Relaxed surfaces of KBi4Nb8Ta14 (P4/mmm)

Miller indices refer to the conventional cell with roughly a = 4.8 Å, c = 25.2 Å. A slab's termination, or an adsorbate's site, needn't be the most stable one. Unless it was free, the lattice is the bulk crystal's, which may come from another functional.

A (001) slab (8 Bi, 2 K, 16 Nb and 28 Ta atoms), relaxed in r2SCAN:
54
Lattice="6.7861 0 0 0 6.7861 0 0 0 40.5947" pbc="T T F"
K 0 0 8.019
Bi 1.709 1.709 10.553
Bi 5.077 1.709 10.553
Bi 1.709 5.077 10.553
Bi 5.077 5.077 10.553
Nb 0 0 12.436
Nb 3.393 0 12.435
Nb 0 3.393 12.435
Nb 3.393 3.393 12.424
Nb 1.697 1.697 13.887
Nb 5.089 1.697 13.887
Nb 1.697 5.089 13.887
Nb 5.089 5.089 13.887
Ta 0 0 15.472
Ta 3.393 0 15.472
Ta 0 3.393 15.472
Ta 3.393 3.393 15.473
Ta 1.697 1.697 17.114
Ta 5.089 1.697 17.114
Ta 1.697 5.089 17.114
Ta 5.089 5.089 17.114
Ta 0 0 18.688
Ta 3.393 0 18.689
Ta 0 3.393 18.689
Ta 3.393 3.393 18.689
Ta 1.697 1.697 20.297
Ta 5.09 1.697 20.297
Ta 1.697 5.09 20.297
Ta 5.09 5.09 20.297
Ta 0 0 21.906
Ta 3.393 0 21.906
Ta 0 3.393 21.906
Ta 3.393 3.393 21.907
Ta 1.696 1.696 23.481
Ta 5.09 1.696 23.481
Ta 1.696 5.09 23.481
Ta 5.09 5.09 23.481
Ta 0 0 25.122
Ta 3.393 0 25.122
Ta 0 3.393 25.122
Ta 3.393 3.393 25.123
Nb 1.696 1.696 26.708
Nb 5.09 1.696 26.708
Nb 1.696 5.09 26.708
Nb 5.09 5.09 26.708
Nb 0 0 28.171
Nb 3.393 0 28.16
Nb 0 3.393 28.16
Nb 3.393 3.393 28.159
Bi 1.684 1.684 30.042
Bi 5.102 1.684 30.042
Bi 1.684 5.102 30.042
Bi 5.102 5.102 30.042
K 3.393 3.393 32.576

A (100) slab (12 Bi, 3 K, 24 Nb and 42 Ta atoms), relaxed in r2SCAN with the first 27 atoms held:
81
Lattice="4.7985 0 0 0 25.0347 0 0 0 27.5562" pbc="T T F"
K 0 0 12.578
Bi 2.399 2.811 12.578
Nb 0 4.652 12.578
Nb 2.399 6.115 12.578
Ta 0 7.701 12.578
Ta 2.399 9.337 12.578
Ta 0 10.911 12.578
Ta 2.399 12.517 12.578
Ta 0 14.124 12.578
Ta 2.399 15.697 12.578
Ta 0 17.333 12.578
Nb 2.399 18.92 12.578
Nb 0 20.383 12.578
Bi 2.399 22.224 12.578
Bi 0 2.811 14.978
Nb 2.399 4.659 14.978
Nb 0 6.115 14.978
Ta 2.399 7.701 14.978
Ta 0 9.337 14.978
Ta 2.399 10.911 14.978
Ta 0 12.517 14.978
Ta 2.399 14.123 14.978
Ta 0 15.697 14.978
Ta 2.399 17.334 14.978
Nb 0 18.92 14.978
Nb 2.399 20.376 14.978
Bi 0 22.224 14.978
Bi 2.399 3.544 6.818
Bi 2.399 21.491 6.818
K 0 0 7.412
Nb 0 4.822 7.786
Nb 2.399 6.335 7.803
Nb 2.399 18.7 7.803
Nb 0 20.212 7.786
Ta 0 7.814 7.99
Ta 2.399 9.437 7.966
Ta 0 10.918 7.96
Ta 2.399 12.517 7.992
Ta 0 14.117 7.96
Ta 2.399 15.597 7.966
Ta 0 17.221 7.99
Bi 0 2.875 9.991
Nb 2.399 4.611 10.01
Nb 2.399 20.423 10.01
Bi 0 22.159 9.991
Nb 0 6.122 10.18
Ta 2.399 7.728 10.235
Ta 0 12.517 10.238
Ta 2.399 17.307 10.235
Nb 0 18.912 10.18
Ta 0 9.355 10.268
Ta 2.399 10.923 10.265
Ta 2.399 14.112 10.265
Ta 0 15.679 10.268
Ta 0 7.749 17.31
Ta 2.399 9.371 17.283
Ta 0 10.93 17.286
Ta 2.399 12.517 17.312
Ta 0 14.105 17.286
Ta 2.399 15.664 17.283
Ta 0 17.286 17.31
Nb 2.399 6.145 17.381
Nb 2.399 18.89 17.381
Nb 0 4.633 17.547
Nb 0 20.402 17.547
Bi 2.399 2.913 17.592
Bi 2.399 22.122 17.592
K 0 0 18.324
Ta 2.399 7.855 19.576
Ta 0 9.465 19.596
Ta 2.399 10.933 19.603
Ta 0 12.517 19.574
Ta 2.399 14.101 19.603
Ta 0 15.57 19.596
Ta 2.399 17.18 19.576
Nb 0 6.404 19.75
Nb 0 18.631 19.75
Nb 2.399 4.884 19.79
Nb 2.399 20.151 19.79
Bi 0 3.665 20.781
Bi 0 21.37 20.781

A (001) slab (4 Bi, 1 K, 8 Nb and 14 Ta atoms), relaxed in r2SCAN with the first 18 atoms held:
27
Lattice="4.7985 0 0 0 4.7985 0 0 0 37.7837" pbc="T T F"
Nb 0 0 12.432
Nb 2.399 2.399 12.439
Nb 2.399 0 13.895
Nb 0 2.399 13.895
Ta 0 0 15.481
Ta 2.399 2.399 15.481
Ta 2.399 0 17.117
Ta 0 2.399 17.117
Ta 0 0 18.691
Ta 2.399 2.399 18.691
Ta 2.399 0 20.297
Ta 0 2.399 20.297
Ta 0 0 21.904
Ta 2.399 2.399 21.903
Ta 2.399 0 23.477
Ta 0 2.399 23.477
Ta 0 0 25.113
Ta 2.399 2.399 25.114
K 0 0 7.993
Bi 2.399 0 10.611
Bi 0 2.399 10.611
Nb 2.399 0 26.71
Nb 0 2.399 26.71
Nb 0 0 28.175
Nb 2.399 2.399 28.175
Bi 2.399 0 30
Bi 0 2.399 30

A (111) slab (16 Bi, 4 K, 32 Nb and 56 Ta atoms), relaxed in r2SCAN with the first 42 atoms held:
108
Lattice="6.7861 0 0 3.393 25.2636 0 0 0 29.688" pbc="T T F"
Ta 1.697 11.72 12.446
Ta 5.09 11.72 12.446
K 3.393 24.352 12.446
Ta 5.09 14.872 12.873
Ta 8.483 14.872 12.873
Nb 3.393 3.705 13.072
Nb 6.786 3.698 13.071
Nb 5.09 18.065 13.306
Nb 8.483 18.065 13.306
Ta 3.393 6.72 13.48
Ta 6.786 6.72 13.48
Bi 5.09 21.339 13.75
Bi 8.483 21.339 13.75
Ta 3.393 9.901 13.911
Ta 6.786 9.901 13.911
Ta 3.393 13.084 14.343
Ta 6.786 13.084 14.343
Bi 1.697 1.646 14.505
Bi 5.09 1.646 14.505
Ta 3.393 16.265 14.774
Ta 6.786 16.265 14.774
Nb 1.697 4.92 14.948
Nb 5.09 4.92 14.948
Nb 3.393 19.28 15.183
Nb 6.786 19.287 15.183
Ta 1.697 8.113 15.381
Ta 5.09 8.113 15.381
Ta 1.697 11.265 15.808
Ta 5.09 11.265 15.808
K 6.786 23.896 15.808
Ta 5.09 14.416 16.235
Ta 8.483 14.416 16.235
Nb 3.393 3.243 16.433
Nb 6.786 3.249 16.434
Nb 5.09 17.609 16.668
Nb 8.483 17.609 16.668
Ta 3.393 6.264 16.843
Ta 6.786 6.264 16.843
Bi 5.09 20.883 17.112
Bi 8.483 20.883 17.112
Ta 3.393 9.445 17.274
Ta 6.786 9.446 17.274
Bi 1.698 3.382 6.982
Bi 5.089 3.382 6.982
K 3.393 0.078 8.355
Nb 1.678 5.916 8.414
Nb 5.108 5.916 8.414
Ta 1.698 9.041 8.955
Ta 5.088 9.041 8.955
Nb 3.393 4.095 9.42
Nb 6.786 4.077 9.413
Ta 1.695 12.122 9.363
Ta 5.091 12.122 9.363
Bi 5.094 21.364 9.591
Bi 8.478 21.364 9.591
Ta 5.091 15.259 9.806
Ta 8.481 15.259 9.806
Ta 3.393 7.18 10.187
Ta 6.786 7.182 10.192
Nb 5.083 18.495 10.169
Nb 8.489 18.495 10.169
Ta 3.393 10.346 10.626
Ta 6.786 10.347 10.626
Bi 1.701 2.205 10.996
Bi 5.085 2.205 10.996
Ta 3.393 13.519 11.029
Ta 6.786 13.52 11.03
Nb 1.696 5.32 11.549
Nb 5.09 5.32 11.549
Ta 3.393 16.71 11.465
Ta 6.786 16.712 11.466
Nb 3.393 19.93 11.678
Nb 6.786 19.921 11.679
Ta 1.697 8.538 12.042
Ta 5.089 8.538 12.042
Ta 3.393 12.625 17.688
Ta 6.786 12.624 17.688
Ta 3.393 15.829 18.062
Ta 6.786 15.829 18.061
Nb 1.697 4.586 18.323
Nb 5.089 4.586 18.323
Bi 1.699 1.472 18.402
Bi 5.087 1.472 18.402
Ta 1.697 7.686 18.699
Ta 5.089 7.686 18.699
Nb 3.393 18.942 18.664
Nb 6.786 18.947 18.67
Ta 1.696 10.826 19.142
Ta 5.09 10.826 19.142
Ta 5.09 13.977 19.497
Ta 8.482 13.977 19.497
K 3.393 23.207 19.477
Nb 3.393 3.373 19.996
Nb 6.786 3.373 19.994
Nb 5.091 17.065 19.984
Nb 8.481 17.065 19.984
Ta 3.393 6.005 20.122
Ta 6.786 6.004 20.122
Ta 3.393 9.048 20.379
Ta 6.786 9.049 20.379
Ta 3.393 12.239 20.798
Ta 6.786 12.239 20.797
Bi 5.086 19.99 21.029
Bi 8.486 19.99 21.029
Ta 3.393 15.195 21.334
Ta 6.786 15.201 21.332
Nb 3.393 17.709 21.967
Nb 6.786 17.72 21.966

A (101) slab (12 Bi, 3 K, 24 Nb and 42 Ta atoms), relaxed in r2SCAN with the first 39 atoms held:
81
Lattice="4.7985 0 0 0 25.4904 0 0 0 30.9961" pbc="T T F"
Ta 0 12.968 12.266
Bi 0 1.406 12.493
Ta 2.399 14.513 12.562
Nb 2.399 3.22 12.84
Ta 0 16.12 12.87
Nb 0 4.651 13.115
Nb 2.399 17.678 13.169
Ta 2.399 6.208 13.413
Nb 0 19.115 13.444
Ta 0 7.815 13.721
Bi 2.399 20.923 13.791
Ta 2.399 9.361 14.018
Ta 0 10.939 14.32
K 0 23.684 14.32
Ta 2.399 12.516 14.622
Bi 2.399 0.954 14.849
Ta 0 14.062 14.919
Nb 0 2.762 15.196
Ta 2.399 15.669 15.227
Nb 2.399 4.199 15.471
Nb 0 17.226 15.525
Ta 0 5.757 15.77
Nb 2.399 18.657 15.799
Ta 2.399 7.364 16.078
Bi 0 20.471 16.147
Ta 0 8.909 16.374
Ta 2.399 10.487 16.676
Ta 0 12.065 16.979
Bi 0 0.503 17.205
Ta 2.399 13.61 17.275
Nb 2.399 2.317 17.553
Ta 0 15.217 17.583
Nb 0 3.748 17.827
Nb 2.399 16.775 17.881
Ta 2.399 5.305 18.126
Nb 0 18.212 18.157
Ta 0 6.912 18.434
Bi 2.399 20.02 18.503
Ta 2.399 8.458 18.73
Bi 0 3.373 6.936
Nb 2.399 4.359 8.152
Nb 0 5.845 8.49
Ta 2.399 7.232 8.927
Ta 0 8.815 9.212
Ta 2.399 10.262 9.475
K 0 24.692 9.609
Ta 0 11.819 9.776
Bi 2.399 2.004 9.918
Ta 2.399 13.4 10.043
Nb 0 3.685 10.313
Ta 0 14.882 10.325
Bi 0 20.913 10.491
Ta 2.399 16.497 10.679
Nb 2.399 5.135 10.764
Nb 0 17.984 10.82
Ta 0 6.698 11.134
Nb 2.399 19.485 11.182
Ta 2.399 8.291 11.462
Ta 0 9.829 11.747
Ta 2.399 11.401 12.006
Ta 0 10.021 18.989
Ta 2.399 11.591 19.247
Ta 0 13.126 19.532
K 0 23.081 19.62
Nb 0 1.944 19.806
Ta 2.399 14.718 19.853
Nb 2.399 3.439 20.179
Nb 0 16.28 20.234
Ta 0 4.93 20.318
Bi 2.399 0.507 20.477
Ta 2.399 6.541 20.673
Nb 2.399 17.729 20.682
Ta 0 8.02 20.954
Bi 0 19.382 21.084
Ta 2.399 9.603 21.222
Ta 0 11.153 21.523
Ta 2.399 12.598 21.784
Ta 0 14.175 22.072
Nb 2.399 15.552 22.498
Nb 0 17.041 22.849
Bi 2.399 17.998 24.078

A (101) slab (20 Bi, 5 K, 40 Nb and 70 Ta atoms), relaxed in r2SCAN with the first 39 atoms held:
135
Lattice="4.7985 0 0 0 25.4904 0 0 0 40.4215" pbc="T T F"
Ta 0 12.065 16.979
Bi 0 0.503 17.205
Ta 2.399 13.61 17.275
Nb 2.399 2.317 17.553
Ta 0 15.217 17.583
Nb 0 3.748 17.827
Nb 2.399 16.775 17.881
Ta 2.399 5.305 18.126
Nb 0 18.212 18.157
Ta 0 6.912 18.434
Bi 2.399 20.02 18.503
Ta 2.399 8.458 18.73
Ta 0 10.035 19.033
K 0 22.781 19.033
Ta 2.399 11.612 19.335
Bi 2.399 0.051 19.562
Ta 0 13.158 19.631
Nb 0 1.859 19.908
Ta 2.399 14.766 19.939
Nb 2.399 3.296 20.184
Nb 0 16.323 20.238
Ta 0 4.854 20.482
Nb 2.399 17.754 20.512
Ta 2.399 6.461 20.79
Bi 0 19.568 20.86
Ta 0 8.006 21.087
Ta 2.399 9.584 21.389
Ta 0 11.161 21.691
Bi 0 25.09 21.918
Ta 2.399 12.707 21.988
Nb 2.399 1.414 22.266
Ta 0 14.314 22.296
Nb 0 2.844 22.54
Nb 2.399 15.871 22.594
Ta 2.399 4.402 22.839
Nb 0 17.308 22.87
Ta 0 6.009 23.147
Bi 2.399 19.116 23.216
Ta 2.399 7.555 23.443
Bi 0 3.598 6.742
Nb 2.399 4.498 8.027
Nb 0 5.944 8.47
Ta 2.399 7.292 8.979
Ta 0 8.834 9.323
K 0 24.625 9.471
Bi 2.399 2.036 9.621
Ta 2.399 10.248 9.612
Ta 0 11.758 9.942
Nb 0 3.692 10.128
Bi 0 20.649 10.079
Ta 2.399 13.298 10.186
Ta 0 14.73 10.44
Nb 2.399 5.11 10.706
Ta 2.399 16.307 10.713
Nb 0 17.783 10.744
Nb 2.399 19.271 10.911
Ta 0 6.647 11.178
Ta 2.399 8.23 11.581
Ta 0 9.75 11.913
Ta 2.399 11.318 12.2
Bi 0 1.421 12.251
Ta 0 12.887 12.493
Nb 2.399 3.066 12.612
Ta 2.399 14.433 12.742
Nb 0 4.508 13.026
Ta 0 16.054 12.963
Nb 2.399 17.654 13.132
Nb 0 19.188 13.15
Ta 2.399 6.067 13.431
Bi 2.399 20.89 13.351
Ta 0 7.675 13.832
Ta 2.399 9.256 14.167
K 0 23.623 14.224
Ta 0 10.872 14.459
Bi 2.399 0.923 14.776
Ta 2.399 12.491 14.752
Ta 0 14.09 15.019
Nb 0 2.66 15.095
Ta 2.399 15.725 15.269
Nb 2.399 4.094 15.414
Nb 0 17.309 15.507
Nb 2.399 18.79 15.698
Ta 0 5.654 15.758
Bi 0 20.442 15.996
Ta 2.399 7.269 16.108
Ta 0 8.851 16.418
Ta 2.399 10.46 16.725
Ta 0 9.158 23.695
K 0 21.905 23.931
Ta 2.399 10.769 24.004
Ta 0 12.353 24.313
Bi 2.399 24.661 24.418
Nb 0 0.831 24.71
Ta 2.399 13.968 24.666
Nb 2.399 2.309 24.909
Nb 0 15.529 25.017
Ta 0 3.892 25.15
Nb 2.399 16.966 25.34
Ta 2.399 5.526 25.401
Ta 0 7.123 25.669
Bi 0 18.685 25.684
Ta 2.399 8.742 25.96
Ta 0 10.359 26.248
Ta 2.399 11.94 26.586
Ta 0 13.542 26.992
Bi 0 24.224 27.012
Nb 2.399 0.433 27.255
Nb 0 1.962 27.279
Nb 2.399 15.11 27.404
Ta 2.399 3.56 27.454
Ta 0 5.176 27.679
Nb 0 16.556 27.831
Ta 2.399 6.72 27.928
Ta 0 8.288 28.217
Bi 2.399 18.197 28.222
Ta 2.399 9.852 28.503
Ta 0 11.369 28.835
Ta 2.399 12.947 29.236
K 0 21.419 29.446
Nb 0 0.33 29.476
Nb 2.399 1.817 29.669
Ta 0 3.293 29.703
Nb 0 14.48 29.721
Ta 2.399 4.869 29.98
Ta 0 6.303 30.235
Nb 2.399 15.889 30.307
Bi 2.399 24.423 30.281
Ta 2.399 7.84 30.48
Ta 0 9.344 30.809
Bi 0 17.517 30.819
Ta 2.399 10.754 31.097
Ta 0 12.286 31.446
Nb 2.399 13.625 31.95
Nb 0 15.067 32.409
Bi 2.399 15.948 33.703

A (201) slab (20 Bi, 5 K, 40 Nb and 70 Ta atoms), relaxed in r2SCAN with the first 48 atoms held:
135
Lattice="4.7985 0 0 0 50.2988 0 0 0 27.2333" pbc="T T F"
Ta 2.399 17.026 11.554
Ta 0 42.175 11.554
Nb 0 18.604 11.705
Nb 2.399 43.754 11.705
Nb 2.399 20.054 11.844
Nb 0 45.21 11.845
Bi 0 21.893 12.02
Bi 2.399 47.043 12.02
K 0 49.841 12.288
Bi 2.399 2.34 12.557
Bi 0 27.49 12.557
Nb 0 4.173 12.732
Nb 2.399 29.329 12.733
Nb 2.399 5.629 12.872
Nb 0 30.779 12.872
Ta 0 7.208 13.023
Ta 2.399 32.357 13.023
Ta 2.399 8.837 13.179
Ta 0 33.986 13.179
Ta 0 10.403 13.329
Ta 2.399 35.553 13.329
Ta 2.399 12.002 13.483
Ta 0 37.152 13.483
Ta 0 13.602 13.636
Ta 2.399 38.75 13.636
Ta 2.399 15.168 13.786
Ta 0 40.317 13.786
Ta 0 16.797 13.942
Ta 2.399 41.946 13.942
Nb 2.399 18.376 14.093
Nb 0 43.525 14.093
Nb 0 19.832 14.233
Nb 2.399 44.975 14.232
Bi 2.399 21.665 14.409
Bi 0 46.814 14.409
K 0 24.463 14.677
Bi 0 2.112 14.945
Bi 2.399 27.261 14.945
Nb 2.399 3.951 15.121
Nb 0 29.094 15.121
Nb 0 5.401 15.26
Nb 2.399 30.55 15.26
Ta 2.399 6.979 15.411
Ta 0 32.129 15.411
Ta 0 8.608 15.568
Ta 2.399 33.758 15.568
Ta 2.399 10.175 15.718
Ta 0 35.324 15.718
Bi 2.399 3.835 6.817
Bi 0 28.912 6.848
Nb 0 4.9 7.95
Nb 2.399 30.007 7.964
Nb 2.399 6.414 8.168
Nb 0 31.517 8.164
Ta 0 7.822 8.463
Ta 2.399 32.94 8.469
Ta 2.399 9.423 8.611
Ta 0 34.546 8.609
Ta 0 10.894 8.74
Ta 2.399 36.017 8.741
Bi 2.399 21.6 8.781
Bi 0 46.681 8.775
Ta 2.399 12.471 8.913
Ta 0 37.606 8.919
Ta 0 14.072 9.041
Ta 2.399 39.2 9.044
Ta 2.399 15.558 9.164
Ta 0 40.689 9.167
Nb 2.399 18.698 9.337
Nb 0 43.804 9.337
Ta 0 17.187 9.359
K 0 24.65 9.433
Ta 2.399 42.316 9.359
Nb 0 20.22 9.564
Nb 2.399 45.353 9.556
Bi 0 2.734 9.931
Bi 2.399 27.827 9.961
Nb 2.399 4.415 10.165
Nb 0 29.54 10.163
Nb 0 5.902 10.487
Nb 2.399 31.032 10.49
Ta 2.399 7.493 10.727
Ta 0 32.627 10.72
Ta 0 9.114 10.886
Ta 2.399 34.247 10.885
Ta 2.399 10.667 11.036
Ta 0 35.801 11.033
Ta 0 12.254 11.162
Ta 2.399 37.392 11.16
Ta 2.399 13.845 11.317
Ta 0 38.985 11.319
Ta 0 15.395 11.458
Ta 2.399 40.535 11.459
Ta 0 11.761 15.829
Ta 2.399 36.909 15.829
Ta 2.399 13.349 15.949
Ta 0 38.501 15.948
Ta 0 14.908 16.09
Ta 2.399 40.055 16.086
Ta 0 41.677 16.246
Ta 2.399 16.523 16.256
Nb 0 18.114 16.473
Nb 2.399 43.272 16.476
Nb 2.399 19.594 16.825
Nb 0 44.763 16.802
Bi 0 21.303 16.94
Bi 2.399 46.477 17.001
Nb 0 3.778 17.399
Nb 2.399 28.929 17.409
K 0 49.648 17.528
Nb 2.399 5.301 17.626
Ta 0 6.802 17.626
Nb 0 30.462 17.623
Ta 2.399 31.955 17.627
Ta 2.399 8.436 17.816
Ta 0 33.589 17.82
Ta 0 9.952 17.951
Ta 2.399 35.102 17.953
Ta 2.399 11.559 18.086
Ta 0 36.71 18.083
Bi 2.399 2.399 18.182
Ta 0 13.15 18.241
Bi 0 27.579 18.215
Ta 2.399 38.295 18.237
Ta 2.399 14.62 18.369
Ta 0 39.768 18.365
Ta 0 16.225 18.505
Ta 2.399 41.369 18.503
Nb 2.399 17.662 18.824
Nb 0 42.79 18.803
Nb 0 19.148 18.986
Nb 2.399 44.301 19.001
K 0 22.97 20.015
Bi 0 45.398 20.116
Bi 2.399 20.269 20.16

A (201) slab (20 Bi, 5 K, 40 Nb and 70 Ta atoms), relaxed in r2SCAN with the first 55 atoms held:
135
Lattice="4.7985 0 0 0 50.2988 0 0 0 29.3535" pbc="T T F"
K 0 49.841 12.288
Bi 2.399 2.34 12.557
Bi 0 27.49 12.557
Nb 0 4.173 12.732
Nb 2.399 29.329 12.733
Nb 2.399 5.629 12.872
Nb 0 30.779 12.872
Ta 0 7.208 13.023
Ta 2.399 32.357 13.023
Ta 2.399 8.837 13.179
Ta 0 33.986 13.179
Ta 0 10.403 13.329
Ta 2.399 35.553 13.329
Ta 2.399 12.002 13.483
Ta 0 37.152 13.483
Ta 0 13.602 13.636
Ta 2.399 38.75 13.636
Ta 2.399 15.168 13.786
Ta 0 40.317 13.786
Ta 0 16.797 13.942
Ta 2.399 41.946 13.942
Nb 2.399 18.376 14.093
Nb 0 43.525 14.093
Nb 0 19.832 14.233
Nb 2.399 44.975 14.232
Bi 2.399 21.665 14.409
Bi 0 46.814 14.409
K 0 24.463 14.677
Bi 0 2.112 14.945
Bi 2.399 27.261 14.945
Nb 2.399 3.951 15.121
Nb 0 29.094 15.121
Nb 0 5.401 15.26
Nb 2.399 30.55 15.26
Ta 2.399 6.979 15.411
Ta 0 32.129 15.411
Ta 0 8.608 15.568
Ta 2.399 33.758 15.568
Ta 2.399 10.175 15.718
Ta 0 35.324 15.718
Ta 0 11.774 15.871
Ta 2.399 36.923 15.871
Ta 2.399 13.372 16.024
Ta 0 38.522 16.024
Ta 0 14.939 16.174
Ta 2.399 40.089 16.174
Ta 2.399 16.568 16.33
Ta 0 41.717 16.33
Nb 0 18.147 16.482
Nb 2.399 43.296 16.482
Nb 2.399 19.597 16.621
Nb 0 44.753 16.621
Bi 0 21.436 16.797
Bi 2.399 46.585 16.797
K 0 49.383 17.065
Bi 2.399 3.838 6.816
Nb 0 4.906 7.949
Nb 2.399 6.421 8.157
Ta 0 7.831 8.458
Ta 2.399 9.431 8.6
Bi 2.399 21.473 8.594
Ta 0 10.897 8.731
Ta 2.399 12.465 8.91
Ta 0 14.052 9.034
Ta 2.399 15.519 9.182
Nb 2.399 18.613 9.321
Ta 0 17.128 9.363
Nb 0 20.122 9.445
Bi 2.399 28.364 9.453
K 0 25.181 9.575
Bi 0 2.737 9.92
Nb 2.399 4.418 10.175
Nb 0 5.902 10.481
Nb 0 29.591 10.472
Nb 2.399 31.131 10.528
Ta 2.399 7.493 10.714
Ta 0 32.599 10.827
Ta 0 9.107 10.889
Ta 2.399 34.257 10.93
Ta 2.399 10.659 11.036
Ta 0 35.751 11.085
Ta 0 12.241 11.16
Bi 2.399 46.534 11.211
Ta 2.399 13.821 11.334
Ta 2.399 37.365 11.264
Ta 0 38.98 11.394
Ta 0 15.376 11.486
Ta 2.399 40.475 11.526
Ta 2.399 16.996 11.61
Nb 0 18.599 11.706
Nb 2.399 20.12 11.68
Ta 0 42.122 11.74
Nb 2.399 43.615 11.727
Bi 0 21.854 11.821
Nb 0 45.144 11.963
Nb 2.399 28.936 17.398
Bi 2.399 1.981 17.593
Nb 0 30.462 17.627
Ta 2.399 31.952 17.614
Nb 0 3.692 17.678
Nb 2.399 5.208 17.658
Ta 0 6.812 17.735
Ta 0 33.598 17.828
Ta 2.399 8.429 17.865
Ta 0 9.979 18.016
Ta 2.399 35.093 17.959
Ta 0 36.712 18.089
Ta 2.399 11.555 18.192
Bi 0 27.566 18.205
Ta 0 13.136 18.319
Ta 2.399 38.313 18.267
Ta 0 39.807 18.423
Ta 2.399 14.687 18.465
Ta 2.399 41.46 18.528
Ta 0 16.3 18.646
Nb 0 42.899 18.819
Nb 2.399 17.889 18.87
Nb 2.399 44.464 18.887
Nb 0 19.375 19.18
Bi 2.399 21.088 19.418
K 0 23.914 19.449
Nb 2.399 3.741 19.95
Bi 0 45.628 19.905
Nb 0 5.262 20.041
Ta 2.399 6.711 20.01
Ta 0 8.309 20.179
Ta 2.399 9.767 20.327
Ta 0 11.339 20.45
Ta 2.399 12.91 20.626
Bi 0 2.46 20.847
Ta 0 14.371 20.759
Ta 2.399 15.974 20.894
Nb 0 17.396 21.201
Nb 2.399 18.907 21.395
Bi 0 20 22.517

A (110) slab (16 Bi, 4 K, 32 Nb and 56 Ta atoms), relaxed in r2SCAN with the first 41 atoms held:
108
Lattice="6.7861 0 0 0 25.0347 0 0 0 29.1322" pbc="T T F"
Bi 1.697 2.811 12.87
Bi 5.09 2.811 12.87
Nb 1.697 6.115 12.87
Nb 5.09 6.115 12.87
Ta 1.697 9.337 12.87
Ta 5.09 9.337 12.87
Ta 1.697 12.517 12.87
Ta 5.09 12.517 12.87
Ta 1.697 15.697 12.87
Ta 5.09 15.697 12.87
Nb 1.697 18.92 12.87
Nb 5.09 18.92 12.87
Bi 1.697 22.224 12.87
Bi 5.09 22.224 12.87
K 0 0 14.566
Nb 0 4.652 14.566
Nb 3.393 4.659 14.566
Ta 0 7.701 14.566
Ta 3.393 7.701 14.566
Ta 0 10.911 14.566
Ta 3.393 10.911 14.566
Ta 0 14.124 14.566
Ta 3.393 14.123 14.566
Ta 0 17.333 14.566
Ta 3.393 17.334 14.566
Nb 0 20.383 14.566
Nb 3.393 20.376 14.566
Bi 1.697 2.811 16.263
Bi 5.09 2.811 16.263
Nb 1.697 6.115 16.263
Nb 5.09 6.115 16.263
Ta 1.697 9.337 16.263
Ta 5.09 9.337 16.263
Ta 1.697 12.517 16.263
Ta 5.09 12.517 16.263
Ta 1.697 15.697 16.263
Ta 5.09 15.697 16.263
Nb 1.697 18.92 16.263
Nb 5.09 18.92 16.263
Bi 1.697 22.224 16.263
Bi 5.09 22.224 16.263
K 0 0 8.06
Bi 1.701 3.324 8.757
Bi 5.085 3.324 8.757
Bi 1.701 21.711 8.757
Bi 5.085 21.711 8.757
Nb 1.703 6.095 9.704
Nb 5.083 6.095 9.704
Nb 1.703 18.94 9.704
Nb 5.083 18.94 9.704
Ta 1.695 9.358 9.776
Ta 5.091 9.358 9.776
Ta 1.696 12.517 9.756
Ta 5.09 12.517 9.756
Ta 1.695 15.677 9.776
Ta 5.091 15.677 9.776
K 3.393 0 10.8
Nb 0 4.487 11.013
Nb 3.393 4.482 11.014
Nb 0 20.548 11.013
Nb 3.393 20.553 11.014
Ta 0 7.698 11.225
Ta 3.393 7.7 11.225
Ta 0 10.918 11.227
Ta 3.393 10.918 11.226
Ta 0 14.116 11.227
Ta 3.393 14.117 11.226
Ta 0 17.337 11.225
Ta 3.393 17.335 11.225
Ta 0 7.697 17.881
Ta 3.393 7.698 17.881
Ta 0 10.922 17.948
Ta 3.393 10.922 17.948
Ta 0 14.113 17.948
Ta 3.393 14.113 17.948
Ta 0 17.338 17.881
Ta 3.393 17.337 17.881
Nb 0 4.523 18.068
Nb 3.393 4.524 18.062
Nb 0 20.512 18.068
Nb 3.393 20.511 18.062
K 3.393 0 18.56
Nb 1.695 6.218 19.619
Nb 5.091 6.218 19.619
Ta 1.696 9.341 19.557
Ta 5.09 9.341 19.557
Ta 1.696 12.517 19.63
Ta 5.09 12.517 19.63
Ta 1.696 15.694 19.557
Ta 5.09 15.694 19.557
Nb 1.695 18.817 19.619
Nb 5.091 18.817 19.619
Bi 1.699 3.184 20.269
Bi 5.087 3.184 20.269
Bi 1.699 21.851 20.269
Bi 5.087 21.851 20.269
Ta 0 10.896 21.073
Ta 3.393 10.896 21.074
Ta 0 14.139 21.073
Ta 3.393 14.139 21.074
Ta 0 7.887 21.213
Ta 3.393 7.891 21.215
Ta 0 17.148 21.213
Ta 3.393 17.144 21.215
Nb 0 5.309 21.498
Nb 3.393 5.318 21.5
Nb 0 19.726 21.498
Nb 3.393 19.716 21.5
